Relaxed point defects in Mg3SSe2 (I-4m2)

Each is one defect in a periodic cell, named by the atoms that it adds and removes. Nearby atoms may have rearranged, and its site needn't be the most stable one. Unless it was free, the lattice is the bulk crystal's, which may come from another functional.

Se in place of one Mg atom (Mg26S9Se19, charge -4), loosely relaxed in r2SCAN+rVV10:
54
Lattice="-6.1931 -6.1931 -8.732 -6.1931 6.1931 -8.732 6.1931 -6.1931 -8.732" pbc="T T T"
Mg -4.164 -6.186 -21.894
Se -2.132 -6.15 -20.364
Se -6.19 -2.106 -20.355
Se -2.074 -10.254 -20.338
Mg -2.15 -8.275 -18.863
Mg -6.173 -4.144 -18.813
Mg -2.121 -4.089 -18.84
S -4.138 -4.136 -17.461
S -8.167 -4.019 -17.504
S -0.154 -3.994 -17.477
S -8.3 -0.066 -17.533
S -0.203 -8.26 -17.449
Mg 0.351 -6.134 -16.314
Mg -0.03 -10.311 -16.235
Mg -4.255 -2.066 -16.061
Mg -8.229 -2.037 -16.118
Mg -0.092 -2.003 -16.14
Mg -4.146 -6.203 -16.023
Se -1.927 -6.231 -14.695
Se -6.278 -2.136 -14.62
Se -2.125 -2.131 -14.606
Se 2.038 -6.152 -14.378
Mg -6.277 -0.074 -13.246
Mg -2.117 -0.044 -13.161
Mg -2.109 -8.261 -13.131
Mg 2.088 -8.276 -13.095
Mg -2.375 -4.249 -13.056
Mg 2.08 -4.062 -12.99
Se -4.913 -4.858 -12.61
Se -4.21 0.034 -11.841
Se -0.067 -4.144 -11.647
Se -0.029 -0.014 -11.633
Se -4.102 3.907 -11.527
Se -3.594 -3.687 -10.789
Mg -4.205 -6.161 -10.35
Mg 4.084 -6.093 -10.173
Mg -0.033 -6.198 -10.119
Mg -0.004 -2.111 -10.103
Mg -4.159 1.67 -9.843
Mg -4.156 -1.4 -9.663
S 2.033 -6.207 -8.752
S 2.032 -2.059 -8.736
S -1.885 -2.046 -8.627
Mg -2.075 -4.169 -7.51
Mg -2.402 0.091 -7.521
Mg 2.015 -4.132 -7.397
Se -4.156 -4.119 -5.952
Se -0.119 -0.07 -6.03
Se 4.131 -4.164 -5.931
Se -0.061 -4.126 -5.91
Se -4.194 4.14 -5.924
Mg 0.076 -1.983 -4.402
Se -2.045 -2.045 -2.884
S -0.025 0.007 -0.079

Se in place of one Mg atom (Mg26S9Se19, charge -1, atomic moments summing to 0.6 μB), relaxed in r2SCAN+rVV10:
54
Lattice="-6.1931 -6.1931 -8.732 -6.1931 6.1931 -8.732 6.1931 -6.1931 -8.732" pbc="T T T"
Mg -4.161 -6.182 -21.836
Se -2.105 -6.184 -20.323
Se -6.201 -2.061 -20.317
Mg -2.12 -8.324 -18.881
Mg -6.206 -4.124 -18.801
Mg -2.091 -4.106 -18.845
S -0.068 -8.217 -17.451
S -4.133 -4.123 -17.476
S -0.025 -4.093 -17.487
S -4.166 -0.01 -17.464
S -8.238 -0.026 -17.389
Mg -4.096 -6.22 -16.172
Mg -0.032 -10.302 -16.133
Mg -0.014 -6.154 -16.126
Mg -4.196 -2.066 -16.088
Mg -0.04 -2.043 -16.106
Mg -8.255 -2.083 -16.045
Se -2.045 -6.254 -14.645
Se -6.212 -2.151 -14.584
Se -2.1 -2.064 -14.616
Se 2.019 -2.051 -14.609
Se -6.215 2.026 -14.584
Se -5.1 -4.6 -13.159
Mg -2.197 -4.175 -13.173
Mg -2.057 -8.277 -13.104
Mg 2.049 -8.221 -13.115
Mg -6.246 -0.091 -13.12
Mg -2.091 -0.022 -13.092
Mg 2.102 -4.097 -13.023
Se -4.148 -8.176 -11.624
Se 4.11 -8.233 -11.607
Se -8.238 -4.126 -11.619
Se -0.038 -4.133 -11.642
Se -0.032 0.003 -11.58
Se -4.17 0.054 -11.598
Se -3.701 -4.017 -11.132
Mg -0.028 -6.162 -10.09
Mg 4.072 -6.113 -10.129
Mg -0.043 -2.093 -10.093
Mg -4.175 2.141 -10.128
Mg -4.132 -6.22 -9.974
Mg -4.174 -1.875 -9.949
S 2.037 -2.105 -8.766
S -2.119 2.116 -8.78
S 6.145 -6.184 -8.729
S -2.073 -2.005 -8.671
Mg -2.081 -4.111 -7.37
Mg 2.025 -4.142 -7.386
Mg -2.141 0.093 -7.399
Se -0.022 -0.151 -6.103
Se 4.101 -4.151 -5.878
Se -4.166 -4.106 -5.885
Se -4.168 0.046 -5.879
Mg -0.036 -2.044 -4.403

Se in place of one Mg atom (Mg26S9Se19, charge -3, atomic moments summing to 0.3 μB), relaxed in r2SCAN+rVV10:
54
Lattice="-6.1931 -6.1931 -8.732 -6.1931 6.1931 -8.732 6.1931 -6.1931 -8.732" pbc="T T T"
Mg -4.177 -6.184 -21.916
Se -2.089 -10.293 -20.374
Se -2.135 -6.174 -20.393
Se -6.196 -2.099 -20.38
Mg -2.156 -8.297 -18.908
Mg -2.13 -4.114 -18.878
Mg -6.203 -4.147 -18.842
S -0.197 -8.216 -17.454
S -4.153 -4.161 -17.494
S -8.227 -4.095 -17.5
S -0.13 -4.04 -17.497
S -8.283 -0.095 -17.527
S -4.152 -0.038 -17.505
Mg -0.041 -10.307 -16.241
Mg 0.099 -6.131 -16.206
Mg -4.133 -6.225 -16.078
Mg -8.234 -2.067 -16.115
Mg -4.248 -2.088 -16.091
Mg -0.093 -2.019 -16.141
Se -6.154 -6.209 -14.587
Se -1.985 -6.208 -14.647
Se -6.261 -2.188 -14.637
Se -2.135 -2.134 -14.61
Se 2.04 -6.151 -14.534
Mg -6.282 -0.12 -13.26
Mg -2.138 -0.042 -13.164
Mg -2.11 -8.283 -13.141
Mg 2.072 -8.258 -13.148
Mg -2.352 -4.199 -13.005
Mg 2.063 -4.086 -13.036
Se -4.829 -4.761 -12.449
Se -4.227 0.034 -11.783
Se -0.048 -0.011 -11.656
Se -0.058 -4.148 -11.641
Se -4.112 3.949 -11.547
Se -3.5 -3.647 -10.642
Mg -4.189 -6.151 -10.289
Mg 4.089 -6.118 -10.19
Mg -0.028 -6.21 -10.123
Mg -0.041 -2.086 -10.115
Mg -4.178 1.847 -9.978
Mg -4.155 -1.415 -9.645
S 2.021 -2.071 -8.763
S -1.887 -1.914 -8.55
Mg -2.114 -4.145 -7.561
Mg 2.005 -4.151 -7.433
Mg -2.066 0.149 -7.276
Se -0.076 -4.171 -5.953
Se -4.166 -4.114 -5.979
Se 4.103 -4.164 -5.947
Se -4.197 4.131 -5.938
Mg 0.053 -2.088 -4.416
Se -2.064 -2.062 -2.919
S -0.035 -0.001 -0.077

Mg in place of one S atom (Mg28S8Se18, charge +4), loosely relaxed in r2SCAN+rVV10:
54
Lattice="-6.1931 -6.1931 -8.732 -6.1931 6.1931 -8.732 6.1931 -6.1931 -8.732" pbc="T T T"
Mg -4.151 -6.207 -21.649
Se -2.015 -6.207 -20.29
Se -6.173 -2.02 -20.134
Mg -2.037 -8.204 -18.708
Mg -6.186 -4.167 -18.664
Mg -2.033 -4.206 -18.713
S -4.084 -8.219 -17.38
S -4.078 -4.185 -17.381
S -8.375 0 -17.445
S -4.006 0 -17.447
S 0 -8.167 -17.336
S 0.004 -4.243 -17.34
Mg -8.343 -2.091 -16.161
Mg -4.045 -2.091 -16.164
Mg -4.058 -6.201 -15.968
Mg 0.007 -6.204 -15.846
Mg 0 -9.884 -15.715
Mg 0.001 -2.514 -15.733
Se -6.194 -1.881 -14.83
Se -10.295 -1.996 -14.529
Se -2.089 -1.973 -14.539
Se -10.291 1.969 -14.527
Se -2.094 1.998 -14.514
Se -2.081 -6.188 -14.3
Se 2.093 -6.206 -14.293
Mg -6.207 -3.832 -13.392
Mg -6.194 -0.007 -13.103
Mg -2.043 -8.399 -12.997
Mg 2.071 -8.43 -13.009
Mg -2.062 -3.962 -13.023
Mg 2.046 -3.983 -13.012
Mg -2.043 0.004 -12.919
Mg -6.195 -6.186 -11.649
Se -8.084 -4.156 -11.555
Se -4.314 -4.127 -11.564
Se -4.178 0.003 -11.559
Se -0.001 -0.014 -11.455
Se -8.069 4.14 -11.546
Se -4.297 4.163 -11.535
Se -0.013 -4.19 -11.407
Mg -2.963 -6.159 -10.921
Mg 2.953 -6.204 -10.932
Mg -4.157 -1.995 -9.977
Mg -4.151 2.001 -9.978
Mg -0.002 -2.047 -9.927
Mg 0.002 -6.201 -9.714
S -2.104 2.011 -8.65
S -2.112 -2.024 -8.646
Mg -2.142 -4.111 -7.418
Mg 2.151 -4.112 -7.418
Mg -2.128 -0.006 -7.238
Se 0.005 -4.312 -6.083
Se 0.002 -0.008 -5.694
Mg 0.018 -2.37 -4.631

Mg in place of one S atom (Mg28S8Se18, charge -2), relaxed in r2SCAN+rVV10:
54
Lattice="-6.1931 -6.1931 -8.732 -6.1931 6.1931 -8.732 6.1931 -6.1931 -8.732" pbc="T T T"
Mg -4.197 -6.252 -21.772
Se -2.115 -6.246 -20.309
Se -6.233 -2.102 -20.33
Se -2.121 -2.119 -20.291
Mg -2.072 -8.34 -18.833
Mg -2.115 -4.186 -18.777
Mg -6.28 -4.119 -18.753
S -0.127 -4.548 -17.429
S -8.327 -4.052 -17.438
S -4.197 -4.125 -17.43
S -4.094 -0.032 -17.365
Mg 0.33 -10.721 -16.708
Mg -8.96 -1.808 -16.431
Mg -0.041 -6.504 -16.051
Mg -4.171 -6.206 -16.116
Mg 0.01 -2.527 -16.04
Mg -4.285 -2.081 -16.006
Se -1.899 -10.323 -14.749
Se -6.454 -1.972 -14.667
Se 2.032 -6.305 -14.556
Se -2.111 -6.234 -14.6
Se -6.257 -6.102 -14.636
Se -2.1 -2.024 -14.648
Se -10.354 1.942 -14.623
Se 1.949 -2.215 -14.34
Mg -2.016 -4.09 -13.208
Mg 2.04 -8.417 -13.095
Mg -2.119 -8.335 -13.136
Mg -6.309 -3.999 -13.137
Mg -6.232 0.046 -13.109
Mg -2.098 0.079 -13.147
Mg 2.118 -4.285 -12.959
Se -4.096 -3.766 -11.849
Se -4.137 -7.892 -11.595
Se -0.035 -4.164 -11.584
Se -4.149 0.315 -11.601
Se 4.154 -4.313 -11.465
Se -0.08 0.008 -11.535
Mg -4.149 -1.83 -10.175
Mg 0.203 -6.227 -10.116
Mg -0.043 -2.085 -10.073
Mg -3.529 -5.391 -9.972
Mg -4.278 2.426 -9.909
Mg 4.28 -6.368 -9.725
Mg -5.413 5.281 -9.288
S -6.166 -2.181 -8.83
S 2.035 -2.083 -8.739
S -2.116 -1.997 -8.732
S -1.62 -5.968 -8.623
Mg -2.141 0.089 -7.391
Mg 2.112 -4.132 -7.328
Mg -2.023 -4.003 -7.257
Se 0.062 -3.981 -5.783
Mg -0.032 -1.91 -4.302

Mg in place of one S atom (Mg28S8Se18, charge +3, atomic moments summing to 0.2 μB), relaxed in r2SCAN+rVV10:
54
Lattice="-6.1931 -6.1931 -8.732 -6.1931 6.1931 -8.732 6.1931 -6.1931 -8.732" pbc="T T T"
Se -4.136 -8.224 -23.28
Se -4.133 -4.174 -23.281
Mg -4.144 -6.199 -21.72
Se -2.052 -6.199 -20.283
Se -6.176 -1.98 -20.193
Mg -2.053 -8.237 -18.757
Mg -2.051 -4.16 -18.758
Mg -6.187 -4.134 -18.748
S -4.103 -8.266 -17.441
S 0.002 -8.217 -17.422
S 0.004 -4.176 -17.423
S -4.101 -4.126 -17.441
S -8.241 -0.004 -17.265
S -4.14 -0.003 -17.278
Mg -4.09 -6.196 -16.112
Mg -4.1 -2.134 -16.05
Mg 0.003 -6.196 -16.002
Mg -8.28 -2.139 -16.047
Mg 0.001 -10.097 -15.943
Mg 0 -2.294 -15.946
Se -6.19 -2.004 -14.62
Se -6.188 1.992 -14.623
Se -2.081 -6.194 -14.506
Se 2.092 -6.197 -14.506
Se -2.055 -2.032 -14.543
Se -2.053 2.029 -14.541
Mg -6.194 -4.079 -13.291
Mg -2.026 -8.301 -13.076
Mg 2.042 -8.313 -13.09
Mg -2.031 -4.087 -13.076
Mg 2.037 -4.082 -13.085
Mg -6.19 -0.005 -13.041
Mg -2.044 -0.002 -12.99
Se -4.136 -0.004 -11.552
Se -8.136 -4.203 -11.542
Se -4.252 -4.192 -11.546
Se 0.01 -4.216 -11.46
Se 0.003 -0.002 -11.507
Se -8.131 4.188 -11.546
Se -4.247 4.186 -11.548
Mg -3.121 -6.195 -10.582
Mg 3.053 -6.204 -10.636
Mg 0.004 -2.063 -10.015
Mg -4.137 -2.041 -10.026
Mg -4.135 2.035 -10.028
Mg -0.004 -6.194 -9.778
S -2.085 -2.073 -8.712
S -2.083 2.069 -8.713
Mg -2.095 -0.002 -7.385
Mg -2.084 -4.061 -7.317
Mg 2.096 -4.064 -7.319
Se 0.002 -0.004 -5.91
Mg 0.006 -2.124 -4.563
Mg -0.023 -0.007 -1.965

Mg in place of one S atom (Mg28S8Se18, charge -1, atomic moments summing to 0.3 μB), relaxed in r2SCAN+rVV10:
54
Lattice="-6.1931 -6.1931 -8.732 -6.1931 6.1931 -8.732 6.1931 -6.1931 -8.732" pbc="T T T"
Se -4.186 -4.243 -23.364
Mg -4.196 -6.251 -21.791
Se -2.104 -6.196 -20.345
Se -6.218 -2.125 -20.307
Se -2.058 -2.083 -20.218
Mg -2.077 -8.26 -18.837
Mg -6.272 -4.152 -18.753
Mg -2.088 -4.194 -18.74
S -0.096 -4.67 -17.423
S -4.185 -4.12 -17.43
S -4.178 0.019 -17.385
Mg 0.202 -10.664 -16.632
Mg -8.527 -1.98 -16.156
Mg -4.166 -6.194 -16.106
Mg -4.179 -2.062 -16.058
Mg -0.043 -6.584 -15.988
Mg 0.164 -2.701 -16.006
Se -1.919 -10.296 -14.761
Se -1.984 -2.007 -14.727
Se -6.333 -1.945 -14.671
Se -2.121 -6.23 -14.571
Se -6.258 -6.103 -14.632
Se 2.038 -6.335 -14.513
Se 2.067 -2.242 -14.348
Mg -2.008 -4.051 -13.234
Mg -6.295 -4.004 -13.163
Mg -2.066 0.075 -13.184
Mg -2.098 -8.322 -13.102
Mg -6.211 0.096 -13.107
Mg 2.083 -8.435 -13.042
Mg 2.078 -4.313 -12.933
Se -4.097 -3.674 -11.893
Se -0.07 -4.175 -11.562
Se -0.073 -0.012 -11.555
Se -4.118 0.362 -11.64
Se -4.131 -7.866 -11.537
Se 4.153 -4.207 -11.514
Mg -4.16 -1.761 -10.185
Mg 0.062 -6.246 -10.082
Mg -3.694 -5.406 -10.134
Mg -0.051 -2.083 -10.069
Mg 4.133 -6.182 -9.854
Mg -4.299 2.41 -9.905
Mg -5.586 5.249 -9.263
S -6.17 -2.185 -8.851
S -1.873 -6.075 -8.665
S -2.14 -2.025 -8.747
S 2.035 -2.049 -8.749
S -2.144 2.105 -8.697
Mg -2.153 0.033 -7.372
Mg 2.089 -4.086 -7.338
Mg -2.069 -4.05 -7.297
Se 0.02 -3.967 -5.819
Mg -0.012 -1.91 -4.302

Mg in place of one Se atom (Mg28S9Se17, charge +4), relaxed in r2SCAN+rVV10:
54
Lattice="-6.1931 -6.1931 -8.732 -6.1931 6.1931 -8.732 6.1931 -6.1931 -8.732" pbc="T T T"
S -6.191 -6.189 -25.962
Se -2.309 -6.194 -20.456
Se -10.28 -2.01 -20.176
Se -2.093 -2.011 -20.186
Se -6.193 -1.979 -20.111
Mg -2.124 -8.208 -18.901
Mg -2.122 -4.179 -18.903
Mg -6.193 -3.875 -18.527
S -4.111 -8.138 -17.429
S -4.11 -4.248 -17.431
S -8.302 0.001 -17.006
S -4.08 0.004 -17.019
Mg 0.004 -10.005 -16.385
Mg -0.001 -2.377 -16.397
Mg 0.003 -6.192 -16.078
Mg -8.259 -2.307 -16.019
Mg -4.117 -2.303 -16.03
Mg -4.119 -6.192 -15.925
Se -1.886 -10.312 -14.58
Se 1.888 -10.316 -14.571
Se -1.887 -2.072 -14.584
Se 1.885 -2.081 -14.585
Mg -0.003 -0.002 -14.64
Se -6.184 -6.192 -14.476
Se -2.011 -6.192 -14.521
Se 2.015 -6.196 -14.518
Se -6.184 -2.038 -14.436
Se -6.18 2.041 -14.427
Mg -9.052 -0.009 -14.178
Mg -3.349 0.001 -14.184
Mg -2.034 -8.204 -12.943
Mg 2.036 -8.206 -12.937
Mg -6.185 -4.171 -12.92
Mg -2.034 -4.176 -12.946
Mg 2.036 -4.181 -12.943
Mg -6.187 -0.001 -12.717
Se -3.87 -0.004 -11.721
Se -4.089 -4.18 -11.452
Se 4.098 -4.18 -11.459
Se 0 -4.211 -11.384
Mg -4.063 -2.015 -10.164
Mg -4.059 2.01 -10.168
Mg -4.056 -6.187 -9.877
Mg 4.063 -6.189 -9.885
Mg -0.002 -2.321 -9.791
Mg 0 -6.19 -9.705
S -6.191 -1.855 -8.945
S -6.188 1.852 -8.95
S -2.08 -1.95 -8.683
S -2.076 1.942 -8.689
Mg -2.065 -3.89 -7.275
Mg 2.077 -3.885 -7.29
Mg -2.064 -0.002 -7.181
Mg 0.012 -2.017 -4.182

Mg in place of one Se atom (Mg28S9Se17, charge -2), relaxed in r2SCAN+rVV10:
54
Lattice="-6.1931 -6.1931 -8.732 -6.1931 6.1931 -8.732 6.1931 -6.1931 -8.732" pbc="T T T"
Se -4.247 -4.236 -23.151
Mg -5.034 -6.256 -21.425
Se -2.286 -6.192 -20.308
Se -2.044 -2.04 -20.309
Mg -2.079 -8.252 -18.811
Mg -2.086 -4.132 -18.812
Mg -6.291 -4.002 -18.705
S -4.134 -4.076 -17.454
S -8.267 0.013 -17.381
S -4.157 -0.002 -17.443
S -8.383 -3.862 -17.215
Mg 0.099 -10.272 -16.164
Mg -4.127 -6.188 -16.182
Mg 0.08 -6.195 -16.151
Mg 0.082 -2.126 -16.169
Mg -4.215 -2.06 -16.114
Mg -8.381 -1.902 -15.842
Se -2.087 -10.164 -14.874
Se -2.081 -2.18 -14.825
Se -2.011 -6.199 -14.659
Se -6.155 -6.194 -14.626
Se -6.198 -2.011 -14.491
Se -6.209 2.017 -14.495
Se 1.927 -1.984 -14.427
Mg -1.663 0.049 -13.657
Mg -1.962 -8.309 -13.115
Mg 2.078 -8.223 -13.131
Mg -6.175 -4.157 -13.092
Mg 2.083 -4.188 -13.146
Mg -1.963 -4.099 -13.129
Mg -6.239 0.001 -12.896
Se -4.069 -8.245 -11.638
Se 0.056 -8.161 -11.58
Se 0.06 -4.253 -11.6
Se -4.066 -4.167 -11.645
Se 4.148 -4.148 -11.583
Se -3.915 -0.025 -11.625
Mg -1.211 0.021 -11.017
Mg -4.071 -6.203 -10.093
Mg 0.017 -2.154 -10.074
Mg -4.017 -2.121 -10.11
Mg -3.985 2.088 -10.109
Mg -0.032 -6.197 -10.04
Mg 4.129 -6.188 -10.043
S -6.142 -6.197 -8.75
S -6.128 -2.043 -8.83
S -6.128 2.032 -8.84
S 2.082 -2.109 -8.709
S -2.132 -2.289 -8.581
Mg -1.86 0.009 -7.658
Mg 1.958 -4.133 -7.392
Mg -2.187 -4.226 -7.151
Se -3.992 -0.019 -5.993
Mg 0.019 -2.035 -4.355

Mg in place of one Se atom (Mg28S9Se17, charge -4), loosely relaxed in r2SCAN+rVV10:
54
Lattice="-6.1931 -6.1931 -8.732 -6.1931 6.1931 -8.732 6.1931 -6.1931 -8.732" pbc="T T T"
Mg -4.719 -6.792 -21.401
Se -6.182 -2.366 -20.449
Se -2.266 -6.094 -20.309
Mg -2.026 -8.215 -18.879
Mg -2.013 -4.022 -18.877
Mg -6.083 -3.559 -18.078
S -3.897 -8.445 -17.351
S -3.711 -3.925 -17.264
Mg -4.598 -6.144 -16.78
Mg -7.941 -1.979 -16.271
Mg 0.069 -10.28 -16.127
Mg -0.031 -6.172 -16.148
Mg -0.027 -2.052 -16.102
Mg -4.389 -1.926 -16.103
Se -2.178 -6.201 -14.785
Se -10.262 -2.07 -14.751
Se -6.188 -6.127 -14.668
Se -1.994 -10.29 -14.624
Se -2.092 -1.995 -14.578
Se -10.292 1.947 -14.624
Se -6.24 -1.969 -14.307
Mg 2.02 -8.338 -13.206
Mg -1.993 -8.163 -13.187
Mg -2.003 -4.191 -13.202
Mg 1.975 -4.081 -13.154
Mg -6.188 -4.141 -13.074
Mg -6.333 0.131 -12.971
Mg -1.693 0.089 -13.05
Se -4.121 -8.185 -11.668
Se -4.105 0.087 -11.702
Se -0.019 -4.757 -11.649
Se -4.091 -4.113 -11.645
Se 4.108 -4.116 -11.638
Mg 0.712 -2.566 -10.506
Mg -0.406 0.04 -10.452
Mg -4.059 -1.989 -10.202
Mg -4.172 2.111 -10.17
Mg -4.146 -6.146 -10.105
Mg 4.128 -6.144 -10.108
Mg -0.008 -6.768 -9.822
S -1.937 -2.005 -8.97
S -6.21 -6.168 -8.772
S -2.166 -6.053 -8.757
S -6.112 -2.04 -8.827
S -6.179 2.098 -8.793
S 2.164 -6.1 -8.716
S -2.348 2.084 -8.674
Mg -2.127 -3.997 -7.478
Mg -2.02 0.002 -7.509
Mg 2.122 -4.193 -7.261
Se -4.108 -0.046 -5.957
Se -0.047 -4.079 -5.895
Mg 0.017 -1.974 -4.445
Se -2.056 -1.978 -2.953

Mg in place of one Se atom (Mg28S9Se17, charge +1, atomic moments summing to 0.2 μB), relaxed in r2SCAN+rVV10:
54
Lattice="-6.1931 -6.1931 -8.732 -6.1931 6.1931 -8.732 6.1931 -6.1931 -8.732" pbc="T T T"
Se -4.142 -8.169 -23.279
Se -4.145 -4.218 -23.272
Mg -4.847 -6.212 -21.192
Se -2.184 -6.191 -20.406
Se -2.159 -2.06 -20.258
Mg -6.165 -4.229 -19.069
Mg -2.159 -8.259 -18.774
Mg -2.159 -4.125 -18.773
S -0.061 -8.251 -17.436
S -4.236 -4.133 -17.441
S -0.063 -4.135 -17.436
S -4.212 0 -17.365
S -0.082 0.001 -17.409
S -8.361 0.002 -17.208
Mg -8.33 -2.329 -16.229
Mg -0.08 -10.324 -16.068
Mg -4.217 -6.192 -16.085
Mg -0.065 -6.193 -16.062
Mg -0.08 -2.061 -16.068
Mg -4.2 -2.069 -16.046
Se -2.149 -6.194 -14.598
Se 2.022 -6.19 -14.582
Se -6.377 -1.986 -14.533
Se -2.117 -2.033 -14.518
Se -6.378 1.989 -14.533
Se -2.119 2.037 -14.522
Mg -8.555 0 -14.428
Mg -2.13 -8.238 -13.063
Mg -2.131 -4.15 -13.065
Mg 1.97 -8.259 -13.026
Mg -6.292 -4.141 -13.011
Mg 1.969 -4.12 -13.025
Mg -6.008 0.002 -12.893
Mg -1.785 0.006 -12.914
Se -0.1 -8.171 -11.536
Se -0.102 -4.221 -11.537
Se -4.197 -4.135 -11.535
Se 4.035 -4.131 -11.526
Se -3.971 -0.001 -11.518
Se -4.197 4.136 -11.533
Mg 0.041 -1.971 -10.34
Mg -4.217 -6.192 -10.007
Mg -0.085 -6.195 -9.952
Mg 4.032 -6.192 -10.012
Mg -4.189 -2.067 -10.045
Mg -4.191 2.066 -10.045
S -2.028 -1.935 -8.861
S -2.034 1.937 -8.858
S 1.961 -2.059 -8.705
Mg -2.138 -3.861 -7.494
Mg -2.104 0.001 -7.351
Mg 1.99 -4.123 -7.314
Se -0.072 0.001 -5.814
Mg -0.098 -2.05 -4.278

Mg in place of one Se atom (Mg28S9Se17, charge -1, atomic moments summing to 0.2 μB), relaxed in r2SCAN+rVV10:
54
Lattice="-6.1931 -6.1931 -8.732 -6.1931 6.1931 -8.732 6.1931 -6.1931 -8.732" pbc="T T T"
Se -4.232 -4.165 -23.234
Mg -4.842 -6.196 -21.653
Se -2.28 -6.191 -20.394
Se -2.058 -2.05 -20.313
Se -6.172 -2.105 -20.211
Mg -2.087 -8.226 -18.859
Mg -2.09 -4.159 -18.853
Mg -6.219 -4.127 -18.514
S -12.358 -0.002 -17.464
S -4.139 0 -17.454
S -4.062 -8.269 -17.402
S -4.061 -4.117 -17.392
S -8.273 0.005 -17.415
S -8.399 -3.964 -17.27
Mg 0.074 -10.229 -16.209
Mg 0.076 -2.163 -16.214
Mg -4.076 -6.196 -16.078
Mg 0.043 -6.198 -16.124
Mg -4.181 -2.05 -16.119
Mg -8.356 -1.948 -15.931
Se -2.062 -10.152 -14.826
Se -2.056 -2.253 -14.825
Se -6.18 -6.191 -14.627
Se -1.986 -6.206 -14.558
Se -6.197 -2.023 -14.545
Se 1.955 -2.026 -14.502
Se -6.199 2.041 -14.548
Mg -1.589 -0.011 -13.805
Mg -1.98 -8.302 -13.057
Mg 2.031 -8.246 -13.065
Mg -6.195 -4.141 -13.107
Mg -1.979 -4.109 -13.062
Mg 2.035 -4.145 -13.077
Mg -6.209 0.01 -12.976
Se -3.848 0 -11.693
Se -4.106 -8.243 -11.623
Se -4.105 -4.143 -11.63
Se 4.136 -4.141 -11.589
Se 0.025 -4.104 -11.489
Mg -1.106 0.02 -11.17
Mg -4.102 -6.191 -10.088
Mg -0.02 -6.198 -10.071
Mg 4.135 -6.19 -10.06
Mg -4.057 -2.068 -10.139
Mg -4.052 2.068 -10.133
Mg -0.011 -2.062 -9.824
S -6.155 -1.997 -8.858
S -6.155 1.989 -8.858
S -2.19 -2.217 -8.568
Mg -2.009 0 -7.486
Mg 2.008 -4.139 -7.394
Mg -2.16 -4.224 -7.209
Se -4.093 -0.007 -5.877
Mg -0.003 -2.041 -4.367
